Relaxed structures: TiAl3

The amount of Sc in TiAl3 was varied, by putting it in place of one Al atom (site 2 of 5) in cells of 32 and 16 atoms. In each cell the atoms and the lattice relaxed.

TiAl3 (I4/mmm), relaxed in rMS-RPBEl (VASP):
{"group": "I4/mmm", "cell": {"a": 3.885, "c": 33.862}, "sites": [["Al", "4c", 0, 0.5, 0], ["Al", "4d", 0, 0.5, 0.25], ["Al", "4e", 0, 0, 0.1873], ["Al", "4e", 0, 0, 0.4377], ["Al", "8g", 0, 0.5, 0.1236], ["Ti", "4e", 0, 0, 0.0584], ["Ti", "4e", 0, 0, 0.3136]]}

TiAl3 (I4/mmm), relaxed in LDA (CP2K):
{"group": "I4/mmm", "cell": {"a": 3.798, "c": 33.144}, "sites": [["Al", "4c", 0, 0.5, 0], ["Al", "4d", 0, 0.5, 0.25], ["Al", "4e", 0, 0, 0.1873], ["Al", "4e", 0, 0, 0.4376], ["Al", "8g", 0, 0.5, 0.1236], ["Ti", "4e", 0, 0, 0.058], ["Ti", "4e", 0, 0, 0.3136]]}

Sc substituting for Al (site 2 of 5) in TiAl3 (I4/mmm), 4.17% Sc, relaxed in r2SCAN (our DFT code):
{"group": "C222", "cell": {"a": 5.489, "b": 33.833, "c": 5.489}, "sites": [["Al", "2a", 0, 0, 0], ["Al", "2b", 0, 0.5, 0], ["Al", "2c", 0, 0.5, 0.5], ["Al", "4g", 0, 0.1274, 0], ["Al", "4g", 0, 0.25, 0], ["Al", "4g", 0, 0.3725, 0], ["Al", "4h", 0, 0.1277, 0.5], ["Al", "4h", 0, 0.25, 0.5], ["Al", "4h", 0, 0.3726, 0.5], ["Al", "8l", 0.2473, 0.0641, 0.7474], ["Al", "8l", 0.2495, 0.3119, 0.2495], ["Sc", "2d", 0, 0, 0.5], ["Ti", "8l", 0.2464, 0.4346, 0.2465], ["Ti", "8l", 0.2496, 0.1925, 0.7498]]}

Sc substituting for Al (site 2 of 5) in TiAl3 (I4/mmm), 4.17% Sc, relaxed in PBEsol (our DFT code):
{"group": "C222", "cell": {"a": 5.475, "b": 33.769, "c": 5.475}, "sites": [["Al", "2a", 0, 0, 0], ["Al", "2c", 0, 0.5, 0.5], ["Al", "2d", 0, 0, 0.5], ["Al", "4g", 0, 0.1272, 0], ["Al", "4g", 0, 0.25, 0], ["Al", "4g", 0, 0.3725, 0], ["Al", "4h", 0, 0.1273, 0.5], ["Al", "4h", 0, 0.25, 0.5], ["Al", "4h", 0, 0.3728, 0.5], ["Al", "8l", 0.2471, 0.4362, 0.7528], ["Al", "8l", 0.2496, 0.1881, 0.2504], ["Sc", "2b", 0, 0.5, 0], ["Ti", "8l", 0.2467, 0.0652, 0.2531], ["Ti", "8l", 0.2497, 0.3075, 0.7501]]}

Sc substituting for Al (site 2 of 5) in TiAl3 (I4/mmm), 4.17% Sc, relaxed in rMS-RPBEl (VASP):
{"group": "C222", "cell": {"a": 5.532, "b": 34.124, "c": 5.534}, "sites": [["Al", "2a", 0, 0, 0], ["Al", "2b", 0, 0.5, 0], ["Al", "2c", 0, 0.5, 0.5], ["Al", "4g", 0, 0.1273, 0], ["Al", "4g", 0, 0.25, 0], ["Al", "4g", 0, 0.3724, 0], ["Al", "4h", 0, 0.1277, 0.5], ["Al", "4h", 0, 0.25, 0.5], ["Al", "4h", 0, 0.3727, 0.5], ["Al", "8l", 0.2461, 0.064, 0.747], ["Al", "8l", 0.2495, 0.3117, 0.2495], ["Sc", "2d", 0, 0, 0.5], ["Ti", "8l", 0.2451, 0.4347, 0.2466], ["Ti", "8l", 0.2495, 0.1926, 0.7499]]}

Sc substituting for Al (site 2 of 5) in TiAl3 (I4/mmm), 4.17% Sc, relaxed in r2SCAN+D3(BJ) (our DFT code):
{"group": "C222", "cell": {"a": 5.456, "b": 33.618, "c": 5.456}, "sites": [["Al", "2a", 0, 0, 0], ["Al", "2b", 0, 0.5, 0], ["Al", "2c", 0, 0.5, 0.5], ["Al", "4g", 0, 0.1274, 0], ["Al", "4g", 0, 0.25, 0], ["Al", "4g", 0, 0.3725, 0], ["Al", "4h", 0, 0.1276, 0.5], ["Al", "4h", 0, 0.25, 0.5], ["Al", "4h", 0, 0.3726, 0.5], ["Al", "8l", 0.2475, 0.0642, 0.7476], ["Al", "8l", 0.2495, 0.3119, 0.2496], ["Sc", "2d", 0, 0, 0.5], ["Ti", "8l", 0.2465, 0.4347, 0.2467], ["Ti", "8l", 0.2496, 0.1925, 0.7498]]}

Sc substituting for Al (site 2 of 5) in TiAl3 (I4/mmm), 4.17% Sc, relaxed in LDA (CP2K):
{"group": "C222", "cell": {"a": 5.406, "b": 33.361, "c": 5.406}, "sites": [["Al", "2a", 0, 0, 0], ["Al", "2b", 0, 0.5, 0], ["Al", "2c", 0, 0.5, 0.5], ["Al", "4g", 0, 0.1272, 0], ["Al", "4g", 0, 0.25, 0], ["Al", "4g", 0, 0.3727, 0], ["Al", "4h", 0, 0.1276, 0.5], ["Al", "4h", 0, 0.25, 0.5], ["Al", "4h", 0, 0.3728, 0.5], ["Al", "8l", 0.2474, 0.0639, 0.7476], ["Al", "8l", 0.2495, 0.312, 0.2496], ["Sc", "2d", 0, 0, 0.5], ["Ti", "8l", 0.247, 0.4348, 0.2472], ["Ti", "8l", 0.2497, 0.1927, 0.75]]}

Sc substituting for Al (site 2 of 5) in TiAl3 (I4/mmm), 8.33% Sc, relaxed in r2SCAN (our DFT code):
16
Lattice="0 -3.8969 0 -3.8969 0 0 1.9484 -1.9484 -17.0629" pbc="T T T"
Ti -1.948 -1.948 -15.127
Al 0 -3.897 -14.969
Al -1.948 -3.897 -12.927
Al 0 -1.948 -12.915
Ti 0 -3.897 -10.825
Al -1.948 -1.948 -10.768
Sc -1.948 -3.897 -8.531
Al 0 -1.948 -8.531
Al 0 -3.897 -6.295
Ti -1.948 -1.948 -6.238
Al -1.948 -3.897 -4.136
Al 0 -1.948 -4.148
Al -1.948 -1.948 -2.094
Ti 0 -3.897 -1.936
Al 0 -1.948 0
Al -1.948 0 0

Sc substituting for Al (site 2 of 5) in TiAl3 (I4/mmm), 8.33% Sc, relaxed in PBEsol (our DFT code):
16
Lattice="0 -3.8845 0 -3.8845 0 0 1.9423 -1.9423 -17.0191" pbc="T T T"
Ti -1.942 -1.942 -15.087
Al 0 -3.885 -14.928
Al -1.942 -3.885 -12.884
Al 0 -1.942 -12.87
Ti 0 -3.885 -10.787
Al -1.942 -1.942 -10.716
Sc -1.942 -3.885 -8.51
Al 0 -1.942 -8.51
Al 0 -3.885 -6.304
Ti -1.942 -1.942 -6.232
Al -1.942 -3.885 -4.135
Al 0 -1.942 -4.149
Al -1.942 -1.942 -2.091
Ti 0 -3.885 -1.932
Al 0 -1.942 0
Al -1.942 0 0

Sc substituting for Al (site 2 of 5) in TiAl3 (I4/mmm), 8.33% Sc, relaxed in rMS-RPBEl (VASP):
16
Lattice="0 -3.9262 0 -3.9262 0 0 1.9631 -1.9631 -17.2161" pbc="T T T"
Ti -1.963 -1.963 -15.256
Al 0 -3.926 -15.109
Al -1.963 -3.926 -13.047
Al 0 -1.963 -13.029
Ti 0 -3.926 -10.927
Al -1.963 -1.963 -10.863
Sc -1.963 -3.926 -8.608
Al 0 -1.963 -8.608
Al 0 -3.926 -6.353
Ti -1.963 -1.963 -6.289
Al -1.963 -3.926 -4.169
Al 0 -1.963 -4.187
Al -1.963 -1.963 -2.107
Ti 0 -3.926 -1.96
Al 0 -1.963 0
Al -1.963 0 0

Sc substituting for Al (site 2 of 5) in TiAl3 (I4/mmm), 8.33% Sc, relaxed in r2SCAN+D3(BJ) (our DFT code):
16
Lattice="0 -3.8731 0 -3.8731 0 0 1.9366 -1.9366 -16.9553" pbc="T T T"
Ti -1.937 -1.937 -15.029
Al 0 -3.873 -14.873
Al -1.937 -3.873 -12.844
Al 0 -1.937 -12.834
Ti 0 -3.873 -10.756
Al -1.937 -1.937 -10.702
Sc -1.937 -3.873 -8.478
Al 0 -1.937 -8.478
Al 0 -3.873 -6.254
Ti -1.937 -1.937 -6.2
Al -1.937 -3.873 -4.111
Al 0 -1.937 -4.122
Al -1.937 -1.937 -2.083
Ti 0 -3.873 -1.926
Al 0 -1.937 0
Al -1.937 0 0

Sc substituting for Al (site 2 of 5) in TiAl3 (I4/mmm), 8.33% Sc, relaxed in LDA (CP2K):
16
Lattice="0 -3.8368 0 -3.8368 0 0 1.9184 -1.9184 -16.8109" pbc="T T T"
Ti -1.918 -1.918 -14.908
Al 0 -3.837 -14.743
Al -1.918 -3.837 -12.728
Al 0 -1.918 -12.714
Ti 0 -3.837 -10.655
Al -1.918 -1.918 -10.585
Sc -1.918 -3.837 -8.405
Al 0 -1.918 -8.405
Al 0 -3.837 -6.226
Ti -1.918 -1.918 -6.156
Al -1.918 -3.837 -4.083
Al 0 -1.918 -4.096
Al -1.918 -1.918 -2.068
Ti 0 -3.837 -1.903
Al 0 -1.918 0
Al -1.918 0 0
